Relaxed surfaces of Lu2Se3 (P-1)

Miller indices refer to the conventional cell with roughly a = 7.0 Å, b = 6.9 Å, c = 13.1 Å, alpha = 84.4°, beta = 100.5°, gamma = 119.8°. A slab's termination, or an adsorbate's site, needn't be the most stable one. Unless it was free, the lattice is the bulk crystal's, which may come from another functional.

A (001) slab (8 Lu and 12 Se atoms), relaxed in r2SCAN:
20
Lattice="6.8874 0 0 3.3756 6.1018 0 0 0 27.5645" pbc="T T F"
Se 7.974 2.028 8.952
Se 4.504 4.058 8.993
Se 7.925 6.088 8.952
Lu 2.236 0.011 10.316
Lu 5.659 2.022 10.316
Lu 9.067 4.07 10.319
Se 6.797 0.074 12.16
Se 3.344 1.955 12.165
Se 6.849 4.055 12.17
Lu 7.962 2.044 13.782
Lu 7.903 6.084 13.782
Se 2.258 0.071 15.399
Se 5.692 1.952 15.404
Se 9.016 4.073 15.394
Lu 6.83 0.003 17.249
Lu 3.366 2.015 17.248
Lu 6.798 4.058 17.245
Se 7.94 2.039 18.613
Se 4.473 4.07 18.571
Se 7.891 6.099 18.613

A (1-11) slab (16 Lu and 24 Se atoms), relaxed in r2SCAN:
40
Lattice="6.9733 0 0 2.184 15.2303 0 0 0 23.573" pbc="T T F"
Se 4.222 5.77 7.636
Se 5.401 9.636 7.613
Se 6.371 13.477 7.62
Se 5.414 2.039 7.69
Lu 6.414 4.507 8.455
Lu 3.325 8.204 8.485
Lu 3.32 0.609 8.64
Lu 4.389 11.941 8.634
Se 1.802 2.97 8.992
Se 1.944 10.586 9.019
Se 1.001 6.763 9.076
Se 3.084 14.38 9.112
Lu 7.8 12.98 9.921
Lu 6.7 9.065 10.005
Lu 6.675 1.47 10.051
Lu 3.135 5.125 10.133
Se 4.36 7.691 10.908
Se 4.465 0.105 11.01
Se 5.55 3.976 10.957
Se 5.628 11.507 10.953
Se 0.735 1.365 12.62
Se 7.786 8.897 12.616
Se 1.898 12.767 12.563
Se 2.002 5.181 12.665
Lu 3.228 7.747 13.44
Lu 6.661 11.402 13.522
Lu 6.636 3.807 13.568
Lu 7.72 15.123 13.652
Se 5.362 6.109 14.497
Se 5.463 13.722 14.461
Se 4.419 2.286 14.554
Se 4.561 9.902 14.581
Lu 1.974 0.931 14.939
Lu 3.043 12.263 14.933
Lu 3.038 4.668 15.088
Lu 6.922 8.365 15.118
Se 2.141 7.102 15.937
Se 7.922 10.833 15.882
Se 0.962 3.236 15.96
Se 2.175 14.625 15.953

A (010) slab (16 Lu and 24 Se atoms), relaxed in r2SCAN:
40
Lattice="7.0402 0 0 -2.3971 12.8777 0 0 0 27.1746" pbc="T T F"
Se 2.386 1.648 7.686
Se 5.169 4.762 7.659
Lu 0.149 3.055 8.178
Lu 3.592 3.38 9.436
Se 5.642 1.427 9.544
Se 1.328 5.009 9.526
Se 3.753 7.906 9.627
Se -1.328 11.381 9.669
Lu -1.157 6.303 9.839
Lu 0.89 12.783 9.772
Se 2.406 1.728 11.534
Se 0.103 8.093 11.546
Lu 4.76 9.57 11.491
Se 2.484 11.294 11.514
Lu 0.036 0.215 11.608
Se 4.643 4.765 11.634
Lu 2.416 6.523 11.608
Lu 1.197 9.86 13.501
Se -1.207 11.296 13.476
Se 1.394 4.806 13.608
Se 3.418 8.168 13.566
Se 6.019 1.678 13.699
Lu 3.615 3.115 13.673
Se 0.169 8.209 15.54
Se 4.709 4.881 15.629
Lu 2.396 6.451 15.567
Se 2.406 11.246 15.641
Lu -2.264 12.759 15.566
Se 2.328 1.681 15.66
Lu 0.052 3.404 15.683
Lu -1.071 6.671 17.336
Lu 3.922 0.192 17.402
Se 6.14 1.594 17.506
Se 1.059 5.068 17.548
Se 3.484 7.965 17.648
Se -0.83 11.547 17.631
Lu 1.22 9.594 17.738
Lu 4.663 9.919 18.997
Se -0.357 8.213 19.516
Se 2.426 11.326 19.488

A (10-1) slab (16 Lu and 24 Se atoms), relaxed in r2SCAN:
40
Lattice="6.8874 0 0 2.226 13.507 0 0 0 25.9642" pbc="T T F"
Se 3.328 8.058 7.546
Se 4.604 1.511 7.836
Lu 6.876 2.705 8.533
Se 2.118 4.503 8.712
Se 8.162 11.484 8.689
Lu 4.361 6.315 9.118
Lu 5.93 12.703 9.261
Se 1.387 0.754 9.561
Se 6.742 7.61 9.714
Lu 2.207 9.145 9.663
Lu 3.465 2.564 10.163
Se 5.684 4.115 10.43
Se 4.439 10.738 10.522
Lu 1.085 5.57 11.139
Lu 2.267 12.386 11.17
Se 3.324 7.175 11.425
Se 4.569 0.381 11.54
Lu 5.659 8.738 12.017
Se 8.013 10.133 12.322
Se 2.239 3.384 12.519
Se 6.738 6.44 13.445
Se 3.19 13.198 13.642
Lu 3.319 1.086 13.947
Se 4.408 9.443 14.424
Se 5.653 2.649 14.54
Lu 1.004 4.254 14.825
Lu 2.049 10.945 14.794
Se 6.765 12.593 15.442
Se 3.293 5.71 15.534
Lu 5.512 7.26 15.801
Lu 6.77 0.679 16.301
Se 2.235 2.214 16.25
Se 7.59 9.07 16.403
Lu 5.273 10.629 16.703
Lu 4.616 3.509 16.846
Se 6.859 5.321 17.252
Se 3.041 11.847 17.276
Lu 2.101 7.12 17.432
Se 4.373 8.313 18.129
Se 5.649 1.766 18.418

A (20-3) slab (32 Lu and 48 Se atoms), relaxed in r2SCAN:
80
Lattice="6.8874 0 0 1.0764 29.4359 0 0 0 26.7499" pbc="T T F"
Se 4.673 1.241 7.674
Se 7.142 26.902 7.901
Se 5.977 22.873 8.105
Se 3.244 7.792 8.643
Lu 6.914 2.263 8.661
Lu 4.959 28.143 8.651
Lu 1.127 24.48 8.812
Se 2.121 4.025 9.115
Se 1.494 0.144 9.173
Lu 7.277 20.927 9.439
Se 2.616 22.257 9.371
Se 3.443 25.963 9.445
Lu 4.298 5.792 9.849
Se 0.943 18.347 9.921
Lu 3.492 1.853 10.177
Se 6.726 14.55 10.293
Se 1.045 10.932 10.375
Lu 4.651 23.656 10.475
Lu 1.278 27.502 10.52
Se 5.666 3.375 10.719
Se 6.675 6.926 10.686
Lu 2.104 8.498 10.914
Lu 1.986 16.016 11.001
Se 5.783 28.906 11.11
Lu 5.707 12.107 11.183
Se 6.992 25.057 11.255
Se 5.719 21.274 11.567
Lu 1.054 4.662 11.699
Se 3.416 13.681 11.652
Se 4.355 17.449 11.791
Se 4.265 9.913 12.092
Se 3.253 6.215 12.273
Lu 6.717 18.831 12.414
Se 2.249 2.223 12.618
Lu 5.579 15.158 12.692
Lu 2.085 11.531 12.87
Se 3.494 24.043 13.042
Lu 5.553 7.67 13.125
Se 2.178 27.764 13.068
Se 2.161 20.237 13.31
Se 1.005 16.53 13.44
Lu 4.501 29.097 13.625
Se 0.988 9.003 13.681
Se 6.56 12.724 13.708
Lu 1.081 25.236 13.88
Se 6.729 5.108 14.132
Lu 4.474 21.609 14.058
Lu 3.337 17.936 14.336
Se 5.724 1.116 14.477
Se 5.789 26.854 14.658
Se 5.699 19.318 14.959
Lu 1.035 2.669 15.051
Se 6.637 23.086 15.098
Se 4.335 15.493 15.183
Se 3.061 11.71 15.495
Se 4.271 7.861 15.64
Lu 4.346 24.66 15.567
Lu 1.18 20.751 15.749
Lu 1.063 28.269 15.836
Se 3.311 3.956 16.031
Se 2.302 0.405 16.064
Lu 1.888 9.265 16.23
Lu 5.402 13.111 16.275
Se 2.121 25.835 16.375
Se 3.328 22.217 16.457
Lu 5.485 5.478 16.573
Se 2.223 18.42 16.829
Lu 4.679 1.539 16.9
Se 6.61 10.805 17.305
Lu 2.777 15.84 17.311
Se 0.55 14.51 17.379
Se 6.856 3.306 17.635
Se 0.596 7.187 17.577
Lu 2.039 12.287 17.938
Lu 2.063 5.068 18.089
Lu 5.095 8.624 18.099
Se 6.81 28.975 18.107
Se 4.076 13.894 18.644
Se 2.911 9.865 18.849
Se 4.304 6.091 19.076

A (10-2) slab (24 Lu and 36 Se atoms), relaxed in r2SCAN:
60
Lattice="6.8874 0 0 -1.1496 16.4138 0 0 0 28.8788" pbc="T T F"
Se 0.099 5.932 7.578
Se 1.197 9.992 7.949
Se -0.106 13.74 8.383
Lu 2.116 7.472 8.495
Lu 1.432 3.81 8.57
Se 2.076 1.181 8.673
Se 3.617 5.183 8.745
Lu 5.88 11.166 8.86
Se 4.426 8.83 9.346
Lu 2.006 15.1 9.341
Se 3.502 12.638 9.571
Lu 5.662 6.385 10.036
Se 4.352 16.343 10.367
Lu 2.293 10.327 10.527
Se -0.148 3.781 10.704
Lu 5.593 13.946 10.88
Se 1.087 7.707 10.974
Lu 0.96 1.262 11.201
Se -0.145 11.405 11.416
Se 0.995 15.214 11.816
Se 3.234 2.428 12.4
Se 4.565 6.299 12.687
Lu 3.297 16.385 12.945
Se 3.283 9.961 13.117
Lu 5.519 3.751 13.198
Se 4.424 13.857 13.424
Lu 2.14 7.349 13.483
Se 6.74 1.338 13.765
Lu 5.595 11.29 13.946
Se 0.839 5.055 14.333
Se -0.035 8.855 14.546
Lu 2.096 2.62 14.932
Se 0.952 12.572 15.114
Lu 5.551 6.561 15.395
Se 3.268 0.053 15.454
Lu 2.172 10.159 15.681
Se 4.409 3.948 15.761
Lu 3.244 13.938 15.933
Se 3.126 7.611 16.192
Se 4.458 11.481 16.479
Se 5.547 15.11 17.062
Se 0.949 2.504 17.463
Lu -0.156 12.648 17.678
Se -0.283 6.203 17.905
Lu 0.949 16.377 17.999
Se 0.952 10.129 18.175
Lu 5.398 3.583 18.352
Se 2.19 13.98 18.512
Lu 2.03 7.524 18.843
Se 4.189 1.272 19.307
Se 3.265 5.08 19.532
Lu 4.535 15.223 19.538
Lu 1.811 2.743 20.018
Se 4.074 8.727 20.133
Se 5.615 12.729 20.206
Lu -0.628 10.1 20.309
Lu 5.575 6.438 20.384
Se 0.91 0.17 20.496
Se 6.495 3.918 20.93
Se 0.705 7.978 21.301

A (121) slab (40 Lu and 60 Se atoms), relaxed in r2SCAN:
100
Lattice="15.9655 0 0 -5.5728 15.3113 0 0 0 26.9618" pbc="T T F"
Se 10.098 14.11 7.649
Se 13.176 5.733 8.281
Se 8.406 10.991 8.273
Se 5.853 0.644 8.428
Se 6.352 7.341 8.732
Lu 11.094 11.641 8.813
Se 10.538 2.454 9.004
Se 2.061 7.387 9.03
Lu -0.291 6.163 9.215
Se 11.305 8.994 9.224
Se -2.341 12.63 9.153
Se 3.106 13.625 9.22
Lu 0.183 0.819 9.269
Lu 8.352 0.925 9.369
Lu 13.115 3.276 9.424
Se 0.064 3.525 9.436
Lu 8.537 8.551 9.517
Lu 8.21 13.313 9.536
Lu 0.25 13.424 9.508
Se 3.953 3.993 9.832
Se 13.734 0.703 10.397
Lu 4.511 6.605 10.416
Se 9.538 5.962 10.532
Lu 12.135 6.873 10.624
Se 1.071 11.047 10.652
Se 2.249 0.823 10.845
Lu 4.894 1.668 10.792
Se -1.197 7.67 11.215
Lu 3.684 11.856 11.19
Se 10.319 12.733 11.218
Se 6.344 12.644 11.428
Se 7.475 2.395 11.456
Lu 1.531 8.46 11.485
Lu 10.058 3.436 11.577
Lu 2.039 3.574 11.722
Se 4.22 9.211 11.69
Lu -2.961 13.549 11.727
Se 12.722 4.174 11.873
Se -0.294 14.375 11.973
Se 8.189 9.309 12.123
Se 2.281 6.102 12.662
Se 10.776 0.961 12.813
Se 6.204 6.083 12.761
Se -2.269 11.158 12.898
Lu 13.484 1.664 13.082
Lu 8.913 6.757 13.069
Lu 8.568 11.836 13.225
Lu 0.375 11.962 13.189
Se 4.089 2.592 13.42
Se 11.561 7.676 13.366
Se 0.073 2.638 13.542
Se 2.994 12.865 13.596
Lu 5.987 8.705 13.737
Lu -1.786 8.579 13.773
Lu 6.643 3.565 13.88
Lu 5.641 13.783 13.893
Se 9.351 4.268 14.149
Se 0.858 9.383 14.064
Se 8.35 14.458 14.201
Se -3.692 14.438 14.3
Se 6.365 11.232 14.838
Se -1.117 6.166 14.989
Se 7.405 1.056 15.089
Lu 2.123 1.655 15.24
Lu 1.55 6.992 15.235
Se 10.335 11.329 15.272
Lu 10.069 1.793 15.385
Se 12.652 2.835 15.506
Se 8.21 7.897 15.534
Lu -2.942 12.081 15.477
Se 4.235 7.808 15.744
Se -0.214 12.871 15.746
Lu 10.87 8.685 15.772
Se 1.913 4.407 16.117
Lu -0.733 3.561 16.17
Se -2.482 9.493 16.309
Lu 2.419 13.668 16.338
Se 5.017 14.579 16.43
Lu 10.043 13.936 16.546
Se 6.393 4.526 16.564
Se 0.209 1.237 17.13
Lu 6.344 7.228 17.426
Lu 6.018 11.99 17.445
Se 4.097 1.704 17.526
Lu 7.012 1.953 17.537
Lu -1.662 7.117 17.454
Lu 11.775 4.304 17.593
Lu 3.978 4.411 17.692
Se 11.448 6.916 17.742
Se 3.249 11.546 17.738
Lu -1.121 14.377 17.747
Se 0.93 7.91 17.808
Se -3.472 13.154 17.932
Se 9.589 2.776 17.958
Lu 3.46 8.9 18.149
Se 8.202 13.2 18.23
Se 14.274 4.586 18.534
Se 6.149 9.549 18.689
Se 1.379 14.808 18.681
Se 4.457 6.43 19.313
